Relaxed structures from a DFT study of these cases:
- the reaction Mo(NMe2)4 → C8H23MoN4* + H* (by C-H scission; Mo(NMe2)4 = tetrakis(dimethylamido)molybdenum) on bare Mo(110)
- the reaction Mo(NMe2)4 → Mo(NMe2)3* + NMe2* (Mo(NMe2)4 = tetrakis(dimethylamido)molybdenum) on bare Mo(110)
- tetrakis(dimethylamido)molybdenum adsorbed on bare Mo(110)

They can include metastable forms and reference structures, such as a clean host or a free molecule. Learned potentials proposed many of the starting structures, and made any amorphous part.

A slab (C8H24Mo65N4), relaxed in r2SCAN+rVV10 with the first 32 atoms held:
101
Lattice="10.8912 0 0 -3.6304 10.2683 0 0 0 27.5" pbc="T T F"
Mo 0.908 1.284 6
Mo 3.63 1.284 6
Mo 6.353 1.284 6
Mo 9.076 1.284 6
Mo 0 3.851 6
Mo 2.723 3.851 6
Mo 5.446 3.851 6
Mo 8.168 3.851 6
Mo -0.908 6.418 6
Mo 1.815 6.418 6
Mo 4.538 6.418 6
Mo 7.261 6.418 6
Mo -1.815 8.985 6
Mo 0.908 8.985 6
Mo 3.63 8.985 6
Mo 6.353 8.985 6
Mo 0 0 8.223
Mo 2.723 0 8.223
Mo 5.446 0 8.223
Mo 8.168 0 8.223
Mo -0.908 2.567 8.223
Mo 1.815 2.567 8.223
Mo 4.538 2.567 8.223
Mo 7.261 2.567 8.223
Mo -1.815 5.134 8.223
Mo 0.908 5.134 8.223
Mo 3.63 5.134 8.223
Mo 6.353 5.134 8.223
Mo -2.723 7.701 8.223
Mo 0 7.701 8.223
Mo 2.723 7.701 8.223
Mo 5.446 7.701 8.223
Mo 3.612 1.257 10.42
Mo 5.444 3.847 10.447
Mo -0.893 6.416 10.449
Mo 7.264 6.423 10.442
Mo 6.347 8.998 10.449
Mo 0.902 1.288 10.455
Mo 6.342 1.291 10.454
Mo 9.05 1.3 10.468
Mo 2.734 3.842 10.455
Mo -0.012 3.85 10.455
Mo 8.147 3.873 10.455
Mo 1.84 6.398 10.468
Mo 4.567 6.405 10.455
Mo -1.819 8.978 10.46
Mo 0.914 8.981 10.455
Mo 3.634 8.973 10.455
Mo -2.694 7.743 12.521
Mo -0.002 0.011 12.589
Mo 2.734 0.015 12.574
Mo 5.434 0.002 12.567
Mo 1.822 2.558 12.567
Mo 4.541 2.57 12.629
Mo 9.956 2.56 12.569
Mo -1.775 5.125 12.59
Mo 0.882 5.139 12.571
Mo 0.011 7.703 12.589
Mo 2.725 7.672 12.569
Mo 5.423 7.736 12.591
Mo 4.55 10.245 12.571
Mo 6.387 5.182 12.68
Mo 7.211 2.548 12.783
Mo 3.63 5.081 12.784
H 5.696 0.639 14.849
H 2.338 3.013 14.845
Mo 5.341 3.695 14.807
H 8.551 4.653 14.795
N 6.606 5.485 14.822
H 5.172 7.04 14.797
N 7.153 2.202 14.924
N 3.325 4.908 14.925
H 7.398 0.094 15.075
H 1.258 4.435 15.08
H 3.326 0.862 15.31
C 6.657 0.877 15.323
C 2.243 3.997 15.324
H 8.475 6.367 15.266
H 6.813 7.542 15.265
H 9.056 3.099 15.355
C 7.968 5.398 15.353
C 6.069 6.739 15.353
H 3.539 7 15.362
H 8.917 1.412 15.768
C 8.366 2.36 15.752
C 3.071 6.103 15.756
H 1.994 6.307 15.774
N 4.452 2.441 16.064
C 3.633 1.281 16.272
H 6.491 0.818 16.411
H 2.245 3.816 16.41
H 7.995 5.096 16.411
H 5.778 6.665 16.412
H 4.171 0.5 16.832
H 2.727 1.524 16.849
H 8.113 2.623 16.79
H 3.404 5.948 16.793
H 5.514 3.934 17.13
C 4.881 3.041 17.31
H 5.489 2.353 17.917
H 4.033 3.385 17.921

A slab (C8H24Mo65N4), relaxed in r2SCAN+rVV10 with the first 32 atoms held:
101
Lattice="10.8912 0 0 -3.6304 10.2683 0 0 0 27.5" pbc="T T F"
Mo 0.908 1.284 6
Mo 3.63 1.284 6
Mo 6.353 1.284 6
Mo 9.076 1.284 6
Mo 0 3.851 6
Mo 2.723 3.851 6
Mo 5.446 3.851 6
Mo 8.168 3.851 6
Mo -0.908 6.418 6
Mo 1.815 6.418 6
Mo 4.538 6.418 6
Mo 7.261 6.418 6
Mo -1.815 8.985 6
Mo 0.908 8.985 6
Mo 3.63 8.985 6
Mo 6.353 8.985 6
Mo 0 0 8.223
Mo 2.723 0 8.223
Mo 5.446 0 8.223
Mo 8.168 0 8.223
Mo -0.908 2.567 8.223
Mo 1.815 2.567 8.223
Mo 4.538 2.567 8.223
Mo 7.261 2.567 8.223
Mo -1.815 5.134 8.223
Mo 0.908 5.134 8.223
Mo 3.63 5.134 8.223
Mo 6.353 5.134 8.223
Mo -2.723 7.701 8.223
Mo 0 7.701 8.223
Mo 2.723 7.701 8.223
Mo 5.446 7.701 8.223
Mo 3.633 1.274 10.439
Mo 9.075 1.284 10.443
Mo -0.004 3.854 10.442
Mo -0.902 6.414 10.448
Mo 7.27 6.418 10.439
Mo 0.913 8.98 10.448
Mo 3.626 8.987 10.442
Mo 0.905 1.286 10.451
Mo 6.334 1.3 10.464
Mo 2.745 3.837 10.467
Mo 5.414 3.873 10.455
Mo 8.147 3.863 10.464
Mo 1.837 6.402 10.464
Mo 4.558 6.401 10.467
Mo -1.818 8.987 10.459
Mo 6.35 8.986 10.451
Mo 1.787 2.533 12.543
Mo 7.267 2.563 12.543
Mo 5.468 7.738 12.543
Mo 8.185 0.016 12.576
Mo 10.877 0.01 12.589
Mo 9.973 2.547 12.577
Mo -1.796 5.128 12.565
Mo 0.875 5.133 12.58
Mo -2.702 7.71 12.563
Mo -0.012 7.709 12.583
Mo 2.713 7.732 12.58
Mo -0.91 10.245 12.563
Mo 1.828 10.253 12.565
Mo 4.5 2.557 12.761
Mo 3.645 5.123 12.844
Mo 6.35 5.172 12.76
H 0.985 5.576 14.794
H 2.33 7.482 14.788
N 4.601 2.186 14.949
N 6.728 5.197 14.95
N 3.099 5.512 14.917
Mo 4.869 4.255 15.045
H 5.559 0.309 15.071
H 1.673 3.947 15.12
H 8.814 4.909 15.091
H 4.096 7.381 15.113
H 6.658 1.686 15.196
H 2.489 2.253 15.207
H 7.874 3.419 15.202
H 5.966 7.169 15.205
C 1.792 5.005 15.332
C 3.14 6.915 15.326
H 3.216 0.665 15.406
H 7.703 7.006 15.414
C 5.668 1.335 15.486
C 7.878 4.469 15.496
C 3.362 1.737 15.605
C 6.739 6.515 15.607
H 1.574 5.182 16.393
H 2.9 7.067 16.387
H 5.603 1.247 16.577
H 7.927 4.555 16.588
H 3.415 1.901 16.69
H 6.595 6.409 16.691
N 4.703 4.366 17.074
H 6.419 3.136 17.23
H 3.036 5.578 17.51
C 5.692 3.647 17.858
C 3.805 5.004 18.008
H 5.218 2.892 18.505
H 6.246 4.329 18.522
H 3.308 4.26 18.652
H 4.352 5.684 18.681

A slab (C8H24Mo65N4), relaxed in r2SCAN+rVV10 with the first 32 atoms held:
101
Lattice="10.8912 0 0 -3.6304 10.2683 0 0 0 27.5" pbc="T T F"
Mo 0.908 1.284 6
Mo 3.63 1.284 6
Mo 6.353 1.284 6
Mo 9.076 1.284 6
Mo 0 3.851 6
Mo 2.723 3.851 6
Mo 5.446 3.851 6
Mo 8.168 3.851 6
Mo -0.908 6.418 6
Mo 1.815 6.418 6
Mo 4.538 6.418 6
Mo 7.261 6.418 6
Mo -1.815 8.985 6
Mo 0.908 8.985 6
Mo 3.63 8.985 6
Mo 6.353 8.985 6
Mo 0 0 8.223
Mo 2.723 0 8.223
Mo 5.446 0 8.223
Mo 8.168 0 8.223
Mo -0.908 2.567 8.223
Mo 1.815 2.567 8.223
Mo 4.538 2.567 8.223
Mo 7.261 2.567 8.223
Mo -1.815 5.134 8.223
Mo 0.908 5.134 8.223
Mo 3.63 5.134 8.223
Mo 6.353 5.134 8.223
Mo -2.723 7.701 8.223
Mo 0 7.701 8.223
Mo 2.723 7.701 8.223
Mo 5.446 7.701 8.223
Mo 8.179 3.847 10.448
Mo 5.442 3.858 10.448
Mo 4.537 6.434 10.444
Mo -1.833 8.961 10.42
Mo 0.893 8.989 10.443
Mo 0.921 1.275 10.462
Mo 3.63 1.285 10.455
Mo 6.328 1.303 10.455
Mo 9.071 1.276 10.454
Mo 0.025 3.834 10.47
Mo 2.752 3.835 10.464
Mo -0.899 6.413 10.452
Mo 1.825 6.408 10.451
Mo 7.264 6.408 10.459
Mo 3.601 9.005 10.47
Mo 6.346 8.989 10.456
Mo 6.393 5.17 12.534
Mo 8.151 0 12.573
Mo 7.306 2.591 12.561
Mo 9.962 2.582 12.568
Mo -1.796 5.132 12.601
Mo 0.9 5.099 12.575
Mo 3.594 5.161 12.594
Mo -2.711 7.715 12.571
Mo -0.009 7.688 12.554
Mo 2.718 7.683 12.566
Mo 5.451 7.7 12.573
Mo -3.62 10.26 12.573
Mo -0.887 10.251 12.631
Mo 4.609 2.604 12.72
Mo 5.381 0.008 12.776
Mo 1.801 2.491 12.782
H 3.184 4.624 14.539
H 0.621 0.242 14.781
Mo 3.572 1.123 14.813
N 1.549 2.164 14.935
N 4.575 3.046 14.921
H 4.913 5.134 14.86
N 1.965 10.022 14.894
H 7.322 1.004 15.016
H -0.5 1.624 15.111
C 4.116 4.411 15.115
H 2.465 7.971 15.124
H 0.713 8.316 15.081
H 4.011 9.529 15.087
H -1.775 8.354 15.236
C 0.5 1.204 15.308
C 6.938 0.057 15.403
H 6.612 3.442 15.41
C 1.675 8.689 15.429
H 1.789 4.208 15.522
C 5.727 2.937 15.831
C 1.315 3.295 15.853
H 0.24 3.51 15.898
H 5.974 1.904 16.028
N -0.799 10.012 16.028
H 3.83 4.624 16.156
C -1.53 8.789 16.208
H 0.541 0.957 16.38
H 6.974 0.084 16.505
H 1.669 8.689 16.531
H 5.493 3.415 16.791
H -0.94 8.051 16.775
H -2.466 8.951 16.766
H 1.657 3.059 16.872
H 3.728 1.312 17.142
C 3.197 0.35 17.292
H 2.317 0.582 17.911
H 0.245 9.981 17.878

A slab (C8H24Mo65N4), relaxed in r2SCAN+rVV10 with the first 32 atoms held:
101
Lattice="10.8912 0 0 -3.6304 10.2683 0 0 0 27.5" pbc="T T F"
Mo 0.908 1.284 6
Mo 3.63 1.284 6
Mo 6.353 1.284 6
Mo 9.076 1.284 6
Mo 0 3.851 6
Mo 2.723 3.851 6
Mo 5.446 3.851 6
Mo 8.168 3.851 6
Mo -0.908 6.418 6
Mo 1.815 6.418 6
Mo 4.538 6.418 6
Mo 7.261 6.418 6
Mo -1.815 8.985 6
Mo 0.908 8.985 6
Mo 3.63 8.985 6
Mo 6.353 8.985 6
Mo 0 0 8.223
Mo 2.723 0 8.223
Mo 5.446 0 8.223
Mo 8.168 0 8.223
Mo -0.908 2.567 8.223
Mo 1.815 2.567 8.223
Mo 4.538 2.567 8.223
Mo 7.261 2.567 8.223
Mo -1.815 5.134 8.223
Mo 0.908 5.134 8.223
Mo 3.63 5.134 8.223
Mo 6.353 5.134 8.223
Mo -2.723 7.701 8.223
Mo 0 7.701 8.223
Mo 2.723 7.701 8.223
Mo 5.446 7.701 8.223
Mo 5.459 3.849 10.444
Mo 8.18 3.865 10.428
Mo 0.896 8.971 10.424
Mo 3.618 8.986 10.444
Mo 0.907 1.284 10.451
Mo 3.639 1.278 10.452
Mo 6.354 1.284 10.47
Mo 9.066 1.29 10.453
Mo 0.009 3.847 10.453
Mo 2.753 3.831 10.479
Mo -0.907 6.417 10.463
Mo 1.822 6.408 10.452
Mo 4.539 6.417 10.456
Mo 7.256 6.428 10.453
Mo -1.824 8.988 10.453
Mo 6.324 9.005 10.477
Mo 10.889 0.002 12.571
Mo -0.902 2.568 12.559
Mo 1.817 2.564 12.573
Mo 7.267 2.594 12.612
Mo -1.809 5.127 12.562
Mo 0.913 5.132 12.584
Mo 3.637 5.12 12.584
Mo 6.336 5.144 12.563
Mo -0.004 7.711 12.562
Mo 2.738 7.689 12.561
Mo 5.438 7.716 12.584
Mo 8.16 7.702 12.584
Mo 1.811 10.242 12.607
Mo -0.912 10.267 12.557
Mo 8.098 0.067 12.831
Mo 4.609 2.5 12.827
H 7.082 4.674 14.783
H 2.055 8.116 14.79
Mo 6.352 1.273 14.873
N 8.345 0.144 14.972
H 2.243 2.195 15.04
N 4.359 2.412 14.965
H 10.458 0.38 15.066
H 3.17 0.655 15.061
H 9.519 1.911 15.08
H 5.113 4.359 15.335
H 3.973 8.46 15.339
C 9.533 0.873 15.426
C 3.162 1.693 15.407
H 0.446 8.411 15.44
H 8.64 4.383 15.542
H 3.372 4.181 15.563
C 1.523 8.573 15.635
H 5.712 8.649 15.569
C 4.345 3.684 15.698
C 7.553 4.228 15.669
C 4.736 9.14 15.703
N 7.218 2.835 15.795
N 1.845 9.968 15.772
H 9.607 0.877 16.524
H 3.075 1.689 16.504
H 7.226 4.805 16.547
H 1.796 8.005 16.537
H 4.492 3.52 16.778
H 4.588 9.302 16.783
C 5.133 0.117 17.127
H 5.193 1.202 17.247
C 7.523 2.41 17.156
H 7.458 1.324 17.269
H 8.545 2.697 17.435
H 0.474 10.094 17.38
H 6.837 2.871 17.884
H 2.171 9.923 17.869

A slab (C8H24Mo65N4), relaxed in r2SCAN+rVV10 with the first 32 atoms held:
101
Lattice="10.8912 0 0 -3.6304 10.2683 0 0 0 27.5" pbc="T T F"
Mo 0.908 1.284 6
Mo 3.63 1.284 6
Mo 6.353 1.284 6
Mo 9.076 1.284 6
Mo 0 3.851 6
Mo 2.723 3.851 6
Mo 5.446 3.851 6
Mo 8.168 3.851 6
Mo -0.908 6.418 6
Mo 1.815 6.418 6
Mo 4.538 6.418 6
Mo 7.261 6.418 6
Mo -1.815 8.985 6
Mo 0.908 8.985 6
Mo 3.63 8.985 6
Mo 6.353 8.985 6
Mo 0 0 8.223
Mo 2.723 0 8.223
Mo 5.446 0 8.223
Mo 8.168 0 8.223
Mo -0.908 2.567 8.223
Mo 1.815 2.567 8.223
Mo 4.538 2.567 8.223
Mo 7.261 2.567 8.223
Mo -1.815 5.134 8.223
Mo 0.908 5.134 8.223
Mo 3.63 5.134 8.223
Mo 6.353 5.134 8.223
Mo -2.723 7.701 8.223
Mo 0 7.701 8.223
Mo 2.723 7.701 8.223
Mo 5.446 7.701 8.223
Mo 3.637 1.279 10.448
Mo 6.349 1.285 10.443
Mo 2.725 3.841 10.438
Mo 8.168 3.851 10.443
Mo -0.911 6.421 10.441
Mo -1.808 8.981 10.448
Mo 6.363 8.985 10.439
Mo 0.905 1.285 10.459
Mo 9.073 1.284 10.451
Mo -0.002 3.853 10.451
Mo 5.427 3.868 10.463
Mo 1.838 6.405 10.467
Mo 4.507 6.439 10.455
Mo 7.239 6.43 10.464
Mo 0.93 8.969 10.463
Mo 3.651 8.968 10.467
Mo 8.191 0.039 12.543
Mo 0.881 5.099 12.542
Mo 6.359 5.128 12.544
Mo 0.022 0.009 12.563
Mo 2.712 0.007 12.582
Mo 5.437 0.031 12.58
Mo 1.814 2.543 12.563
Mo 4.548 2.551 12.564
Mo 7.275 2.584 12.578
Mo 9.969 2.577 12.588
Mo 9.065 5.113 12.577
Mo -2.705 7.694 12.564
Mo -0.031 7.699 12.578
Mo 3.594 5.123 12.76
Mo 2.738 7.691 12.842
Mo 5.442 7.741 12.762
H 0.081 8.143 14.788
H 1.427 10.047 14.805
N 5.822 7.778 14.949
N 2.194 8.076 14.916
N 3.687 4.767 14.95
H 4.667 2.905 15.109
H 0.765 6.511 15.109
Mo 3.965 6.829 15.055
H 7.91 7.498 15.078
H 3.193 9.942 15.117
H 5.748 4.294 15.217
H 1.572 4.81 15.189
H 6.977 6.004 15.203
H 5.064 9.752 15.193
C 0.885 7.568 15.325
C 2.238 9.476 15.335
H 2.319 3.236 15.42
H 6.8 9.587 15.407
C 4.76 3.936 15.509
C 6.978 7.056 15.491
C 2.448 4.313 15.604
C 5.834 9.098 15.601
H 0.662 7.741 16.386
H 2.008 9.618 16.399
H 4.689 3.871 16.601
H 7.035 7.149 16.583
H 2.489 4.496 16.687
H 5.687 8.999 16.685
N 3.803 6.957 17.083
H 5.539 5.755 17.246
H 2.09 8.104 17.519
C 4.815 6.274 17.87
C 2.903 7.594 18.016
H 4.36 5.529 18.543
H 5.369 6.981 18.508
H 3.434 8.331 18.64
H 2.464 6.857 18.707

A slab (C8H24Mo65N4), relaxed in r2SCAN+rVV10 with the first 32 atoms held:
101
Lattice="10.8912 0 0 -3.6304 10.2683 0 0 0 27.5" pbc="T T F"
Mo 0.908 1.284 6
Mo 3.63 1.284 6
Mo 6.353 1.284 6
Mo 9.076 1.284 6
Mo 0 3.851 6
Mo 2.723 3.851 6
Mo 5.446 3.851 6
Mo 8.168 3.851 6
Mo -0.908 6.418 6
Mo 1.815 6.418 6
Mo 4.538 6.418 6
Mo 7.261 6.418 6
Mo -1.815 8.985 6
Mo 0.908 8.985 6
Mo 3.63 8.985 6
Mo 6.353 8.985 6
Mo 0 0 8.223
Mo 2.723 0 8.223
Mo 5.446 0 8.223
Mo 8.168 0 8.223
Mo -0.908 2.567 8.223
Mo 1.815 2.567 8.223
Mo 4.538 2.567 8.223
Mo 7.261 2.567 8.223
Mo -1.815 5.134 8.223
Mo 0.908 5.134 8.223
Mo 3.63 5.134 8.223
Mo 6.353 5.134 8.223
Mo -2.723 7.701 8.223
Mo 0 7.701 8.223
Mo 2.723 7.701 8.223
Mo 5.446 7.701 8.223
Mo 6.354 1.281 10.436
Mo 0.008 3.843 10.448
Mo 8.161 3.855 10.448
Mo 4.532 6.424 10.447
Mo 7.269 6.411 10.447
Mo -1.815 8.988 10.435
Mo 0.907 1.285 10.453
Mo 3.622 1.293 10.454
Mo 9.068 1.279 10.452
Mo 2.687 3.865 10.485
Mo 5.434 3.862 10.458
Mo -0.895 6.404 10.459
Mo 1.851 6.404 10.484
Mo 0.916 8.975 10.454
Mo 3.631 8.982 10.451
Mo 6.362 8.989 10.451
Mo 4.567 2.535 12.547
Mo 9.949 2.554 12.549
Mo -0.029 7.731 12.547
Mo 5.481 7.716 12.547
Mo 5.44 0.014 12.557
Mo 8.163 0.023 12.565
Mo 7.272 2.541 12.581
Mo 6.391 5.12 12.581
Mo 9.034 5.145 12.579
Mo 8.157 7.726 12.58
Mo -3.622 10.246 12.567
Mo -0.902 10.256 12.556
Mo 1.768 2.55 12.683
Mo 2.772 7.72 12.682
Mo 0.85 5.13 12.789
Mo 3.689 5.141 12.786
H 2.596 1.781 14.489
H 1.956 8.499 14.489
H 0.815 2.162 14.631
H 3.736 8.114 14.624
H 4.412 2.709 14.85
H 0.148 7.57 14.844
N 4.472 4.845 14.893
Mo 2.278 5.138 14.918
N 0.088 5.435 14.899
H 6.029 3.415 15.129
H -1.472 6.865 15.112
C 1.778 2.146 15.223
C 2.776 8.131 15.222
H -0.487 3.435 15.329
C 4.955 3.538 15.335
C -0.4 6.744 15.329
H 5.049 6.848 15.31
H 9.091 4.61 15.445
H 6.357 5.67 15.45
C -0.726 4.453 15.628
C 5.282 5.832 15.621
N 2.086 3.364 15.845
N 2.469 6.914 15.844
H 1.669 1.294 15.906
H 2.889 8.984 15.903
H 4.81 3.395 16.417
H -0.266 6.895 16.411
H -0.562 4.546 16.714
H 5.106 5.75 16.706
C 2.279 3.311 17.278
C 2.257 6.97 17.275
H 2.879 2.438 17.565
H 2.817 4.197 17.628
H 1.708 6.089 17.617
H 1.659 7.848 17.552
H 1.326 3.258 17.825
H 3.203 7.017 17.835

A slab (C8H24Mo65N4), relaxed in r2SCAN+rVV10 with the first 32 atoms held:
101
Lattice="10.8912 0 0 -3.6304 10.2683 0 0 0 27.5" pbc="T T F"
Mo 0.908 1.284 6
Mo 3.63 1.284 6
Mo 6.353 1.284 6
Mo 9.076 1.284 6
Mo 0 3.851 6
Mo 2.723 3.851 6
Mo 5.446 3.851 6
Mo 8.168 3.851 6
Mo -0.908 6.418 6
Mo 1.815 6.418 6
Mo 4.538 6.418 6
Mo 7.261 6.418 6
Mo -1.815 8.985 6
Mo 0.908 8.985 6
Mo 3.63 8.985 6
Mo 6.353 8.985 6
Mo 0 0 8.223
Mo 2.723 0 8.223
Mo 5.446 0 8.223
Mo 8.168 0 8.223
Mo -0.908 2.567 8.223
Mo 1.815 2.567 8.223
Mo 4.538 2.567 8.223
Mo 7.261 2.567 8.223
Mo -1.815 5.134 8.223
Mo 0.908 5.134 8.223
Mo 3.63 5.134 8.223
Mo 6.353 5.134 8.223
Mo -2.723 7.701 8.223
Mo 0 7.701 8.223
Mo 2.723 7.701 8.223
Mo 5.446 7.701 8.223
Mo 0.92 1.29 10.445
Mo 5.459 3.849 10.448
Mo -0.006 3.851 10.448
Mo 8.183 3.855 10.417
Mo 1.812 6.416 10.447
Mo 4.531 6.424 10.448
Mo 7.265 6.416 10.445
Mo 0.912 8.983 10.442
Mo 3.655 1.26 10.469
Mo 6.346 1.287 10.473
Mo 9.076 1.276 10.477
Mo 2.736 3.846 10.463
Mo -0.904 6.424 10.454
Mo -1.82 8.996 10.455
Mo 3.606 9.002 10.462
Mo 6.341 8.997 10.46
Mo 6.378 5.131 12.548
Mo 5.438 7.679 12.538
Mo 1.785 2.567 12.555
Mo 9.964 2.597 12.558
Mo 0.902 5.144 12.591
Mo 9.064 5.116 12.586
Mo 3.589 5.174 12.571
Mo -2.703 7.676 12.569
Mo -0.009 7.674 12.562
Mo 2.719 7.686 12.579
Mo 7.248 10.208 12.65
Mo -0.955 10.261 12.561
Mo 8.214 0.039 12.713
Mo 7.234 2.558 12.674
Mo 1.836 10.212 12.741
Mo 4.528 2.635 12.753
N 6.026 10.182 14.454
Mo 5.875 1.815 14.825
H 9.748 2.01 14.842
H 5.799 8.065 14.771
N 4.19 3.072 14.908
N 1.777 10.052 14.958
H 5.46 4.769 15.103
H 3.709 5.132 15.131
H -0.343 10.061 15.072
H 2.612 1.686 15.163
H 8.453 3.962 15.321
C 6.171 8.974 15.275
H 3.825 9.761 15.344
C 9.844 1.047 15.365
H 2.17 3.382 15.424
C 4.489 4.407 15.444
H 2.862 8.279 15.403
H 0.426 8.54 15.543
H 7.221 8.783 15.54
C 2.962 2.631 15.577
C 0.523 9.634 15.586
C 2.864 9.354 15.654
H -0.055 1.012 15.836
H 9.076 1.056 16.151
N 7.047 2.672 16.15
H 5.596 9.061 16.21
C 8.021 3.721 16.295
H 4.488 4.399 16.546
H 0.482 9.944 16.644
H 3.113 2.518 16.663
H 7.565 4.638 16.701
H 2.757 9.451 16.746
H 8.825 3.422 16.984
H 5.71 1.494 17.292
C 6.52 2.231 17.431
H 7.294 1.745 18.042
H 6.095 3.064 18.01

A slab (C8H24Mo65N4), relaxed in r2SCAN+rVV10 with the first 32 atoms held:
101
Lattice="10.8912 0 0 -3.6304 10.2683 0 0 0 27.5" pbc="T T F"
Mo 0.908 1.284 6
Mo 3.63 1.284 6
Mo 6.353 1.284 6
Mo 9.076 1.284 6
Mo 0 3.851 6
Mo 2.723 3.851 6
Mo 5.446 3.851 6
Mo 8.168 3.851 6
Mo -0.908 6.418 6
Mo 1.815 6.418 6
Mo 4.538 6.418 6
Mo 7.261 6.418 6
Mo -1.815 8.985 6
Mo 0.908 8.985 6
Mo 3.63 8.985 6
Mo 6.353 8.985 6
Mo 0 0 8.223
Mo 2.723 0 8.223
Mo 5.446 0 8.223
Mo 8.168 0 8.223
Mo -0.908 2.567 8.223
Mo 1.815 2.567 8.223
Mo 4.538 2.567 8.223
Mo 7.261 2.567 8.223
Mo -1.815 5.134 8.223
Mo 0.908 5.134 8.223
Mo 3.63 5.134 8.223
Mo 6.353 5.134 8.223
Mo -2.723 7.701 8.223
Mo 0 7.701 8.223
Mo 2.723 7.701 8.223
Mo 5.446 7.701 8.223
Mo 9.077 1.284 10.439
Mo 5.451 3.861 10.439
Mo 1.803 6.414 10.431
Mo 7.276 6.413 10.45
Mo -1.83 8.964 10.419
Mo 0.918 1.274 10.454
Mo 3.635 1.283 10.469
Mo 6.333 1.293 10.461
Mo 0.023 3.837 10.474
Mo 2.743 3.834 10.461
Mo 8.179 3.849 10.458
Mo -0.904 6.414 10.451
Mo 4.547 6.422 10.454
Mo 0.893 8.991 10.452
Mo 3.6 9 10.468
Mo 6.35 8.983 10.46
Mo 2.725 0.007 12.64
Mo 8.149 0.013 12.584
Mo 7.33 2.537 12.554
Mo 9.982 2.562 12.579
Mo 0.9 5.135 12.576
Mo 6.38 5.125 12.608
Mo 9.067 5.122 12.599
Mo 3.579 5.171 12.561
Mo -2.716 7.709 12.572
Mo 0.002 7.693 12.553
Mo 2.712 7.689 12.593
Mo 5.462 7.691 12.582
Mo -3.613 10.251 12.552
Mo 4.631 2.634 12.714
Mo 5.36 0.04 12.791
Mo 1.818 2.538 12.776
H 4.178 8.587 13.677
C 4.734 4.324 14.295
H 5.686 4.838 14.63
H 3.933 5.037 14.658
Mo 3.548 1.232 14.821
N 4.665 3.028 14.946
H 0.41 0.728 14.985
N 1.662 2.448 14.951
N 1.871 10.267 14.951
H 6.957 1.534 15.125
H -1.762 8.458 15.064
H -0.437 2.288 15.22
H 0.803 8.455 15.228
H 3.97 10.154 15.23
C 0.485 1.718 15.44
H 2.565 8.316 15.406
C 6.75 0.533 15.503
H 2.535 4.308 15.48
H 0.78 4.24 15.642
C 1.692 8.959 15.599
C 1.711 3.668 15.766
N -0.943 10.147 15.965
H 6.409 3.425 16.106
C -1.683 8.915 16.053
C 5.364 3.115 16.234
H -2.7 9.082 16.441
H 0.522 1.585 16.532
H 6.724 0.562 16.604
H -1.185 8.203 16.729
H 1.609 9.07 16.692
H 5.359 2.16 16.758
H 1.81 3.418 16.835
H 4.862 3.863 16.86
H 3.371 1.434 17.24
C 2.924 0.428 17.291
H 1.987 0.541 17.853
H -0.028 10.067 17.884
